Relaxed surfaces of ScPd15Cu4 (P4/mmm)

Miller indices refer to the conventional cell with roughly a = 3.9 Å, c = 19.6 Å. A slab's termination, or an adsorbate's site, needn't be the most stable one. Unless it was free, the lattice is the bulk crystal's, which may come from another functional.

A (115) slab (16 Cu, 60 Pd and 4 Sc atoms), relaxed in RPBE:
80
Lattice="5.5899 0 0 2.7949 24.0763 0 0 0 21.8532" pbc="T T F"
Pd 4.202 15.081 7.439
Pd 6.977 15.081 7.439
Pd 5.59 17.575 7.398
Pd 1.406 0.78 7.536
Pd 4.184 0.78 7.536
Pd 2.795 3.141 7.538
Pd 1.386 5.533 7.543
Pd 4.204 5.533 7.543
Pd 5.59 7.891 7.54
Pd 2.795 12.666 7.544
Pd 4.189 20.071 7.509
Pd 6.991 20.071 7.509
Pd 2.795 22.45 7.529
Cu 5.59 3.146 7.623
Cu 2.795 7.911 7.633
Pd 1.406 10.286 7.55
Pd 4.183 10.286 7.55
Cu 5.59 12.657 7.621
Sc 2.795 17.604 7.558
Cu 5.59 22.484 7.633
Pd 2.795 15.945 9.744
Sc 5.59 15.952 9.702
Cu 2.795 20.852 9.747
Cu 2.795 1.535 9.772
Pd 5.59 1.538 9.809
Pd 1.406 3.924 9.809
Pd 4.184 3.924 9.809
Pd 2.795 6.29 9.813
Cu 5.59 6.303 9.78
Pd 1.387 8.685 9.818
Pd 4.203 8.685 9.818
Cu 2.795 11.058 9.774
Pd 5.59 11.072 9.838
Pd 4.191 13.471 9.809
Pd 6.989 13.471 9.809
Pd 4.193 18.441 9.763
Pd 6.987 18.441 9.763
Pd 5.59 20.835 9.798
Pd 4.181 23.241 9.807
Pd 6.998 23.241 9.807
Pd 1.406 2.307 12.044
Pd 4.184 2.307 12.044
Pd 5.59 4.694 12.044
Pd 1.386 7.067 12.046
Pd 4.203 7.067 12.046
Pd 4.194 16.836 12.045
Pd 6.986 16.836 12.045
Pd 2.795 19.236 12.016
Pd 4.182 21.623 12.035
Pd 6.998 21.623 12.035
Pd 5.59 24.018 12.04
Cu 2.795 4.696 12.081
Pd 2.795 9.473 12.055
Cu 5.59 9.456 12.106
Pd 1.398 11.867 12.091
Pd 4.192 11.867 12.091
Pd 5.59 14.363 12.109
Cu 5.59 19.25 12.079
Cu 2.795 24.005 12.073
Sc 2.795 14.356 12.152
Cu 5.59 3.085 14.231
Cu 2.795 7.823 14.22
Cu 2.795 17.65 14.232
Cu 5.59 22.397 14.22
Pd 1.386 0.698 14.31
Pd 4.204 0.698 14.31
Pd 2.795 3.09 14.316
Pd 1.406 5.452 14.317
Pd 4.184 5.452 14.317
Pd 5.59 7.858 14.324
Pd 1.394 10.237 14.344
Pd 4.196 10.237 14.344
Sc 5.59 12.704 14.295
Pd 5.59 17.642 14.309
Pd 4.201 20.021 14.303
Pd 6.978 20.021 14.303
Pd 2.795 22.417 14.313
Pd 4.183 15.226 14.415
Pd 6.997 15.226 14.415
Pd 2.795 12.733 14.455

A (115) slab with H added as an adsorbate (16 Cu, 1 H, 60 Pd and 4 Sc atoms), relaxed in RPBE with the first 40 atoms held:
81
Lattice="5.5899 0 0 2.7949 24.0763 0 0 0 21.8532" pbc="T T F"
Pd 5.59 17.575 6.148
Pd 4.202 15.081 6.189
Pd 6.977 15.081 6.189
Pd 1.406 0.78 6.286
Pd 4.184 0.78 6.286
Pd 2.795 3.141 6.288
Pd 1.386 5.533 6.293
Pd 4.204 5.533 6.293
Pd 5.59 7.891 6.29
Pd 1.406 10.286 6.3
Pd 4.183 10.286 6.3
Pd 2.795 12.666 6.294
Sc 2.795 17.604 6.308
Pd 4.189 20.071 6.259
Pd 6.991 20.071 6.259
Pd 2.795 22.45 6.279
Cu 5.59 3.146 6.373
Cu 2.795 7.911 6.383
Cu 5.59 12.657 6.371
Cu 5.59 22.484 6.383
Cu 2.795 1.535 8.522
Cu 5.59 6.303 8.53
Cu 2.795 11.058 8.524
Pd 2.795 15.945 8.494
Sc 5.59 15.952 8.452
Pd 4.193 18.441 8.513
Pd 6.987 18.441 8.513
Pd 5.59 20.835 8.548
Cu 2.795 20.852 8.497
Pd 5.59 1.538 8.559
Pd 1.406 3.924 8.559
Pd 4.184 3.924 8.559
Pd 2.795 6.29 8.563
Pd 1.387 8.685 8.568
Pd 4.203 8.685 8.568
Pd 5.59 11.072 8.588
Pd 4.191 13.471 8.559
Pd 6.989 13.471 8.559
Pd 4.181 23.241 8.557
Pd 6.998 23.241 8.557
Pd 1.405 2.31 10.796
Pd 4.184 2.31 10.796
Cu 2.795 4.699 10.834
Pd 5.59 4.698 10.797
Pd 1.387 7.071 10.798
Pd 4.203 7.071 10.798
Pd 2.795 9.485 10.804
Pd 1.398 11.879 10.846
Pd 4.191 11.879 10.846
Pd 4.195 16.835 10.797
Pd 6.985 16.835 10.797
Pd 2.795 19.24 10.761
Cu 5.59 19.255 10.826
Pd 4.182 21.628 10.789
Pd 6.998 21.628 10.789
Cu 2.795 24.007 10.828
Pd 5.59 24.022 10.795
Cu 5.59 9.462 10.853
Sc 2.795 14.361 10.931
Pd 5.59 14.38 10.86
Cu 5.59 3.088 12.983
Cu 2.795 7.829 12.968
Sc 5.59 12.731 13.047
Pd 5.59 17.639 13.041
Cu 2.795 17.676 12.974
Cu 5.59 22.397 12.972
Pd 1.385 0.703 13.07
Pd 4.205 0.703 13.07
Pd 2.795 3.092 13.073
Pd 1.407 5.456 13.075
Pd 4.183 5.456 13.075
Pd 5.59 7.863 13.081
Pd 1.394 10.242 13.086
Pd 4.196 10.242 13.086
Pd 4.203 20.025 13.059
Pd 6.976 20.025 13.059
Pd 2.795 22.422 13.074
Pd 4.188 15.232 13.219
Pd 6.991 15.232 13.219
Pd 2.795 12.719 13.276
H 2.795 14.365 14.072

A (115) slab with H added as an adsorbate (16 Cu, 1 H, 60 Pd and 4 Sc atoms), relaxed in RPBE with the first 40 atoms held:
81
Lattice="5.5899 0 0 2.7949 24.0763 0 0 0 21.8532" pbc="T T F"
Pd 5.59 17.575 6.148
Pd 4.202 15.081 6.189
Pd 6.977 15.081 6.189
Pd 1.406 0.78 6.286
Pd 4.184 0.78 6.286
Pd 2.795 3.141 6.288
Pd 1.386 5.533 6.293
Pd 4.204 5.533 6.293
Pd 5.59 7.891 6.29
Pd 1.406 10.286 6.3
Pd 4.183 10.286 6.3
Pd 2.795 12.666 6.294
Sc 2.795 17.604 6.308
Pd 4.189 20.071 6.259
Pd 6.991 20.071 6.259
Pd 2.795 22.45 6.279
Cu 5.59 3.146 6.373
Cu 2.795 7.911 6.383
Cu 5.59 12.657 6.371
Cu 5.59 22.484 6.383
Cu 2.795 1.535 8.522
Cu 5.59 6.303 8.53
Cu 2.795 11.058 8.524
Pd 2.795 15.945 8.494
Sc 5.59 15.952 8.452
Pd 4.193 18.441 8.513
Pd 6.987 18.441 8.513
Pd 5.59 20.835 8.548
Cu 2.795 20.852 8.497
Pd 5.59 1.538 8.559
Pd 1.406 3.924 8.559
Pd 4.184 3.924 8.559
Pd 2.795 6.29 8.563
Pd 1.387 8.685 8.568
Pd 4.203 8.685 8.568
Pd 5.59 11.072 8.588
Pd 4.191 13.471 8.559
Pd 6.989 13.471 8.559
Pd 4.181 23.241 8.557
Pd 6.998 23.241 8.557
Pd 1.405 2.31 10.795
Pd 4.185 2.309 10.796
Cu 2.795 4.698 10.833
Pd 5.59 4.697 10.796
Pd 1.388 7.069 10.795
Pd 4.202 7.069 10.797
Pd 2.794 9.484 10.802
Pd 4.195 11.874 10.845
Pd 4.186 16.837 10.804
Pd 6.979 16.835 10.797
Pd 2.793 19.24 10.76
Cu 5.588 19.253 10.825
Pd 4.181 21.628 10.787
Pd 6.997 21.628 10.788
Cu 2.794 24.007 10.827
Pd 5.59 24.022 10.793
Cu 5.591 9.458 10.85
Pd 1.398 11.883 10.853
Sc 2.791 14.358 10.927
Pd 5.586 14.378 10.856
Cu 5.59 3.086 12.982
Cu 2.795 7.825 12.967
Pd 5.578 17.645 13.046
Cu 2.786 17.674 12.973
Cu 5.588 22.398 12.971
Pd 1.384 0.702 13.067
Pd 4.204 0.701 13.068
Pd 2.793 3.09 13.071
Pd 1.408 5.453 13.072
Pd 4.183 5.451 13.074
Pd 5.595 7.857 13.079
Pd 1.392 10.24 13.082
Pd 4.202 10.23 13.083
Sc 5.577 12.739 13.059
Pd 4.198 20.024 13.057
Pd 6.974 20.025 13.057
Pd 2.796 22.421 13.072
Pd 2.783 12.707 13.249
Pd 4.166 15.248 13.217
Pd 6.983 15.224 13.179
H 3.679 13.887 14.203

A (115) slab with H added as an adsorbate (16 Cu, 1 H, 60 Pd and 4 Sc atoms), relaxed in RPBE with the first 40 atoms held:
81
Lattice="5.5899 0 0 2.7949 24.0763 0 0 0 21.8532" pbc="T T F"
Pd 5.59 17.575 6.148
Pd 4.202 15.081 6.189
Pd 6.977 15.081 6.189
Pd 1.406 0.78 6.286
Pd 4.184 0.78 6.286
Pd 2.795 3.141 6.288
Pd 1.386 5.533 6.293
Pd 4.204 5.533 6.293
Pd 5.59 7.891 6.29
Pd 1.406 10.286 6.3
Pd 4.183 10.286 6.3
Pd 2.795 12.666 6.294
Sc 2.795 17.604 6.308
Pd 4.189 20.071 6.259
Pd 6.991 20.071 6.259
Pd 2.795 22.45 6.279
Cu 5.59 3.146 6.373
Cu 2.795 7.911 6.383
Cu 5.59 12.657 6.371
Cu 5.59 22.484 6.383
Cu 2.795 1.535 8.522
Cu 5.59 6.303 8.53
Cu 2.795 11.058 8.524
Pd 2.795 15.945 8.494
Sc 5.59 15.952 8.452
Pd 4.193 18.441 8.513
Pd 6.987 18.441 8.513
Pd 5.59 20.835 8.548
Cu 2.795 20.852 8.497
Pd 5.59 1.538 8.559
Pd 1.406 3.924 8.559
Pd 4.184 3.924 8.559
Pd 2.795 6.29 8.563
Pd 1.387 8.685 8.568
Pd 4.203 8.685 8.568
Pd 5.59 11.072 8.588
Pd 4.191 13.471 8.559
Pd 6.989 13.471 8.559
Pd 4.181 23.241 8.557
Pd 6.998 23.241 8.557
Pd 1.405 2.31 10.796
Pd 4.184 2.31 10.796
Cu 2.795 4.7 10.833
Pd 5.59 4.697 10.793
Pd 1.388 7.072 10.798
Pd 4.202 7.072 10.798
Pd 2.795 9.484 10.829
Pd 1.401 11.874 10.845
Pd 4.189 11.874 10.845
Pd 4.194 16.843 10.793
Pd 6.985 16.843 10.793
Pd 2.795 19.243 10.764
Cu 5.59 19.257 10.829
Pd 4.182 21.629 10.788
Pd 6.998 21.629 10.788
Cu 2.795 24.009 10.827
Pd 5.59 24.022 10.794
Cu 5.59 9.457 10.865
Sc 2.795 14.36 10.904
Pd 5.59 14.37 10.853
Cu 5.59 3.087 12.982
Cu 2.795 7.821 12.961
Sc 5.59 12.721 13.037
Cu 2.795 17.663 12.978
Cu 5.59 22.401 12.974
Pd 1.385 0.702 13.07
Pd 4.205 0.702 13.07
Pd 2.795 3.091 13.075
Pd 1.407 5.451 13.072
Pd 4.183 5.451 13.072
Pd 5.59 7.836 13.097
Pd 1.413 10.236 13.129
Pd 4.177 10.236 13.129
Pd 5.59 17.656 13.062
Pd 4.202 20.029 13.062
Pd 6.978 20.029 13.062
Pd 2.795 22.422 13.074
Pd 2.795 12.754 13.196
Pd 4.185 15.241 13.161
Pd 6.994 15.241 13.161
H 5.59 10.677 14.085
